Relaxed structures from a DFT study of one impact of a neutral 15 eV Ar atom on Si(100)-(2×1), with one Cl on each dimer atom; incident along the normal, aimed at a point 0.1 Å from the middle of the widest gap between the top atoms, on a line that passes 1.90 Å from Si 1.2 Å below the top and 0.15 Å from Si 2.5 Å below the top

They can include metastable forms, forms that only their symmetry keeps from distorting, and reference structures, such as a clean host or a free molecule. Many lattices were held, and may come from another functional. Learned potentials proposed many of the starting structures, and made any amorphous part.

A slab (16 Cl, 32 H and 144 Si atoms), relaxed in r2SCAN with the first 64 atoms held:
192
Lattice="10.8715 10.8715 0 -10.8715 10.8715 0 0 0 27.6" pbc="T T F"
H 0.805 0.805 2.004
H 1.913 1.913 2.004
H -1.914 3.522 2
H 3.523 3.523 2.004
H -0.804 4.632 2
H 4.63 4.63 2.004
H -4.63 6.241 2.004
H 0.804 6.24 2
H 6.241 6.241 2.004
H -3.523 7.348 2.004
H 1.914 7.35 2
H 7.348 7.348 2.004
H -7.35 8.958 2
H -1.913 8.959 2.004
H 3.522 8.958 2
H 8.959 8.959 2.004
H -6.24 10.068 2
H -0.805 10.066 2.004
H 4.632 10.068 2
H 10.066 10.066 2.004
H -4.632 11.675 2
H 0.805 11.677 2.004
H 6.24 11.675 2
H -3.522 12.786 2
H 1.913 12.784 2.004
H 7.35 12.786 2
H -1.914 14.393 2
H 3.523 14.395 2.004
H -0.804 15.503 2
H 4.63 15.502 2.004
H 0.804 17.111 2
H 1.914 18.221 2
Si 0 0 2.927
Si -2.718 2.718 2.927
Si 2.718 2.718 2.927
Si -5.436 5.436 2.927
Si 0 5.436 2.927
Si 5.436 5.436 2.927
Si -8.154 8.154 2.927
Si -2.718 8.154 2.927
Si 2.718 8.154 2.927
Si 8.154 8.154 2.927
Si -5.436 10.872 2.927
Si 0 10.872 2.927
Si 5.436 10.872 2.927
Si -2.718 13.589 2.927
Si 2.718 13.589 2.927
Si 0 16.307 2.927
Si -1.359 1.359 4.286
Si -4.077 4.077 4.286
Si 1.359 4.077 4.286
Si -6.795 6.795 4.286
Si -1.359 6.795 4.286
Si 4.077 6.795 4.286
Si -9.513 9.513 4.286
Si -4.077 9.513 4.286
Si 1.359 9.513 4.286
Si 6.795 9.513 4.286
Si -6.795 12.231 4.286
Si -1.359 12.231 4.286
Si 4.077 12.231 4.286
Si -4.077 14.948 4.286
Si 1.359 14.948 4.286
Si -1.359 17.666 4.286
Si -2.723 5.441 5.625
Si -0.005 8.159 5.625
Si -8.159 10.877 5.625
Si 2.712 10.877 5.625
Si -5.441 13.595 5.625
Si 5.43 13.595 5.625
Si -2.723 16.313 5.625
Si -0.005 19.031 5.625
Si -0.005 2.723 5.659
Si 2.713 5.44 5.659
Si -5.441 8.158 5.659
Si 5.431 8.158 5.659
Si -2.723 10.876 5.659
Si 8.149 10.876 5.659
Si -0.005 13.594 5.659
Si 2.713 16.312 5.659
Si -1.383 4.101 7.001
Si -4.067 6.785 6.998
Si 1.335 6.819 7.001
Si -6.819 9.537 7.001
Si -1.349 9.503 6.998
Si 4.053 9.537 7.001
Si -9.503 12.221 6.998
Si 1.369 12.221 6.998
Si -4.101 12.254 7.001
Si 6.771 12.254 7.001
Si -6.785 14.939 6.998
Si 4.087 14.939 6.998
Si -1.383 14.972 7.001
Si -4.067 17.657 6.998
Si 1.335 17.69 7.001
Si -1.349 20.374 6.998
Si -2.761 2.761 8.358
Si -5.422 5.422 8.357
Si -0.043 5.478 8.358
Si -2.704 8.14 8.357
Si -8.196 8.196 8.358
Si 2.675 8.196 8.358
Si -10.858 10.858 8.357
Si -5.478 10.914 8.358
Si 0.014 10.858 8.357
Si 5.393 10.914 8.358
Si -8.14 13.576 8.357
Si -2.761 13.632 8.358
Si 2.732 13.576 8.357
Si -5.422 16.294 8.357
Si -0.043 16.35 8.358
Si -2.704 19.011 8.357
Si -1.374 1.374 9.628
Si 1.344 4.092 9.628
Si -6.81 6.81 9.628
Si 4.062 6.809 9.628
Si -4.092 9.527 9.628
Si 6.78 9.527 9.628
Si -1.374 12.245 9.628
Si 1.344 14.963 9.628
Si -4.095 4.095 9.801
Si -1.377 6.813 9.801
Si -9.53 9.53 9.801
Si 1.341 9.53 9.801
Si -6.813 12.248 9.801
Si 4.059 12.248 9.801
Si -4.095 14.966 9.801
Si -1.377 17.684 9.801
Si -0.016 2.734 10.952
Si 2.702 5.452 10.952
Si -5.452 8.17 10.952
Si 5.42 8.17 10.952
Si -2.734 10.887 10.952
Si 8.138 10.887 10.952
Si -0.016 13.605 10.952
Si 2.702 16.323 10.952
Si -2.74 5.458 11.194
Si -0.022 8.175 11.194
Si -8.176 10.893 11.194
Si 2.696 10.893 11.194
Si -5.458 13.611 11.194
Si 5.414 13.611 11.194
Si -2.74 16.329 11.194
Si -0.022 19.047 11.194
Si 1.273 1.445 12.441
Si -1.312 4.03 12.432
Si 3.991 4.163 12.441
Si 1.406 6.748 12.432
Si -4.163 6.881 12.441
Si 6.708 6.881 12.441
Si -6.748 9.465 12.432
Si 4.124 9.465 12.432
Si -1.445 9.599 12.441
Si 9.426 9.599 12.441
Si -4.03 12.183 12.432
Si 6.842 12.183 12.432
Si 1.273 12.317 12.441
Si -1.312 14.901 12.432
Si 3.991 15.035 12.441
Si 1.406 17.619 12.432
Si -0.523 0.523 13.646
Si -2.234 2.234 13.642
Si 2.195 3.241 13.646
Si 0.484 4.952 13.642
Si -5.959 5.959 13.646
Si 4.912 5.959 13.646
Si -7.669 7.669 13.642
Si 3.202 7.669 13.642
Si -3.242 8.677 13.646
Si 7.63 8.677 13.646
Si -4.952 10.387 13.642
Si 5.92 10.387 13.642
Si -0.523 11.395 13.646
Si -2.234 13.105 13.642
Si 2.195 14.113 13.646
Si 0.484 15.823 13.642
Cl -0.033 0.033 15.586
Cl -2.73 2.73 15.58
Cl 2.685 2.751 15.586
Cl -0.013 5.449 15.58
Cl -5.469 5.469 15.586
Cl 5.403 5.469 15.586
Cl -8.166 8.166 15.58
Cl -2.751 8.187 15.586
Cl 2.705 8.166 15.58
Cl 8.12 8.187 15.586
Cl -5.449 10.885 15.579
Cl -0.033 10.904 15.586
Cl 5.422 10.885 15.579
Cl -2.73 13.602 15.58
Cl 2.685 13.622 15.586
Cl -0.013 16.32 15.58

A slab after an impact (16 Cl, 32 H and 144 Si atoms), relaxed in r2SCAN with the first 64 atoms held:
192
Lattice="10.8715 10.8715 0 -10.8715 10.8715 0 0 0 27.6" pbc="T T F"
H 0.805 0.805 2.004
H 1.913 1.913 2.004
H -1.914 3.522 2
H 3.523 3.523 2.004
H -0.804 4.632 2
H 4.63 4.63 2.004
H -4.63 6.241 2.004
H 0.804 6.24 2
H 6.241 6.241 2.004
H -3.523 7.348 2.004
H 1.914 7.35 2
H 7.348 7.348 2.004
H -7.35 8.958 2
H -1.913 8.959 2.004
H 3.522 8.958 2
H 8.959 8.959 2.004
H -6.24 10.068 2
H -0.805 10.066 2.004
H 4.632 10.068 2
H 10.066 10.066 2.004
H -4.632 11.675 2
H 0.805 11.677 2.004
H 6.24 11.675 2
H -3.522 12.786 2
H 1.913 12.784 2.004
H 7.35 12.786 2
H -1.914 14.393 2
H 3.523 14.395 2.004
H -0.804 15.503 2
H 4.63 15.502 2.004
H 0.804 17.111 2
H 1.914 18.221 2
Si 0 0 2.927
Si -2.718 2.718 2.927
Si 2.718 2.718 2.927
Si -5.436 5.436 2.927
Si 0 5.436 2.927
Si 5.436 5.436 2.927
Si -8.154 8.154 2.927
Si -2.718 8.154 2.927
Si 2.718 8.154 2.927
Si 8.154 8.154 2.927
Si -5.436 10.872 2.927
Si 0 10.872 2.927
Si 5.436 10.872 2.927
Si -2.718 13.589 2.927
Si 2.718 13.589 2.927
Si 0 16.307 2.927
Si -1.359 1.359 4.286
Si -4.077 4.077 4.286
Si 1.359 4.077 4.286
Si -6.795 6.795 4.286
Si -1.359 6.795 4.286
Si 4.077 6.795 4.286
Si -9.513 9.513 4.286
Si -4.077 9.513 4.286
Si 1.359 9.513 4.286
Si 6.795 9.513 4.286
Si -6.795 12.231 4.286
Si -1.359 12.231 4.286
Si 4.077 12.231 4.286
Si -4.077 14.948 4.286
Si 1.359 14.948 4.286
Si -1.359 17.666 4.286
Si -2.718 5.435 5.627
Si 2.695 5.445 5.632
Si 0.003 8.157 5.635
Si -2.708 10.848 5.632
Si -8.152 10.87 5.627
Si 2.718 10.872 5.632
Si 8.145 10.894 5.632
Si -5.442 13.583 5.608
Si 5.433 13.586 5.636
Si -2.718 16.308 5.619
Si 2.741 16.297 5.633
Si 0.006 19.031 5.608
Si 0.003 2.714 5.658
Si 5.442 8.147 5.674
Si -5.436 8.154 5.657
Si -0.007 13.596 5.674
Si 4.037 4.039 6.936
Si 9.55 9.551 6.936
Si -4.114 12.19 6.937
Si 1.399 17.702 6.937
Si -1.373 4.09 6.997
Si -4.061 6.779 6.999
Si 1.35 6.813 7.006
Si -6.812 9.529 7.001
Si -1.339 9.505 7.008
Si 4.066 9.523 6.996
Si -9.493 12.209 7.003
Si 1.37 12.219 6.996
Si 6.777 12.239 7.007
Si 4.085 14.929 7.009
Si -1.413 15.001 7.041
Si -4.025 17.614 7.041
Si -2.805 13.544 8.284
Si -5.48 16.218 8.282
Si 0.044 16.394 8.284
Si -2.63 19.07 8.282
Si -2.744 2.743 8.356
Si -0.025 5.462 8.355
Si -2.688 8.126 8.356
Si -8.176 8.182 8.352
Si 2.712 8.175 8.368
Si -10.839 10.844 8.353
Si -5.465 10.893 8.352
Si 0.026 10.864 8.371
Si 5.414 10.878 8.368
Si -8.128 13.557 8.353
Si 2.725 13.563 8.371
Si 5.463 16.277 8.356
Si -2.72 16.309 9.162
Si -1.356 1.355 9.625
Si 1.362 4.075 9.624
Si -6.796 6.794 9.625
Si 4.104 6.759 9.627
Si -4.076 9.513 9.625
Si 6.83 9.486 9.626
Si -1.391 12.256 9.629
Si 1.333 14.981 9.628
Si -4.253 14.771 9.725
Si -1.183 17.841 9.724
Si -1.352 6.797 9.8
Si -9.501 9.517 9.803
Si 1.364 9.512 9.794
Si -6.802 12.217 9.802
Si 4.077 12.225 9.795
Si 6.792 14.942 9.8
Si 0.001 2.717 10.945
Si 5.579 8.01 10.948
Si -5.432 8.15 10.945
Si 2.726 5.425 10.951
Si -2.723 10.874 10.952
Si 8.164 10.863 10.951
Si -0.14 13.73 10.955
Si 2.714 16.312 10.952
Si -2.714 5.432 11.182
Si 0.013 8.157 11.197
Si -8.151 10.867 11.196
Si 2.723 10.866 11.18
Si 5.433 13.577 11.197
Si -5.495 13.521 11.28
Si 0.067 19.082 11.281
Si 1.292 1.424 12.428
Si -1.293 4.011 12.43
Si 1.443 6.722 12.437
Si -4.137 6.854 12.426
Si -6.723 9.438 12.431
Si 4.209 9.379 12.385
Si -1.424 9.586 12.433
Si 6.866 12.145 12.438
Si 1.235 12.354 12.381
Si 4.001 15.011 12.432
Si 3.991 4.14 12.464
Si 9.447 9.595 12.464
Si -4.003 12.14 12.47
Si -3.993 17.582 12.537
Si 1.449 17.59 12.472
Si -1.436 15.024 12.56
Si -2.216 2.216 13.64
Si 0.5 4.935 13.641
Si -5.927 5.926 13.639
Si 3.265 7.619 13.631
Si -3.212 8.645 13.64
Si 5.97 10.323 13.631
Si -0.521 11.402 13.629
Si 2.185 14.11 13.63
Si -0.499 0.519 13.653
Si 2.194 3.215 13.656
Si 4.973 5.897 13.675
Si -7.623 7.645 13.658
Si 7.69 8.615 13.678
Si -4.931 10.341 13.656
Si -2.241 13.11 13.691
Si 0.477 15.83 13.694
Cl 0.03 10.895 15.546
Cl 2.691 13.558 15.549
Cl 0.004 0.033 15.591
Cl 2.677 2.712 15.594
Cl 0.009 5.438 15.578
Cl 5.373 5.384 15.629
Cl -8.102 8.145 15.598
Cl -2.71 8.149 15.576
Cl 2.775 8.15 15.561
Cl 8.203 8.214 15.632
Cl -5.433 10.82 15.595
Cl 5.437 10.816 15.56
Cl 8.167 13.571 15.583
Cl 5.448 16.286 15.571
Cl -2.744 13.498 15.651
Cl 0.082 16.334 15.652
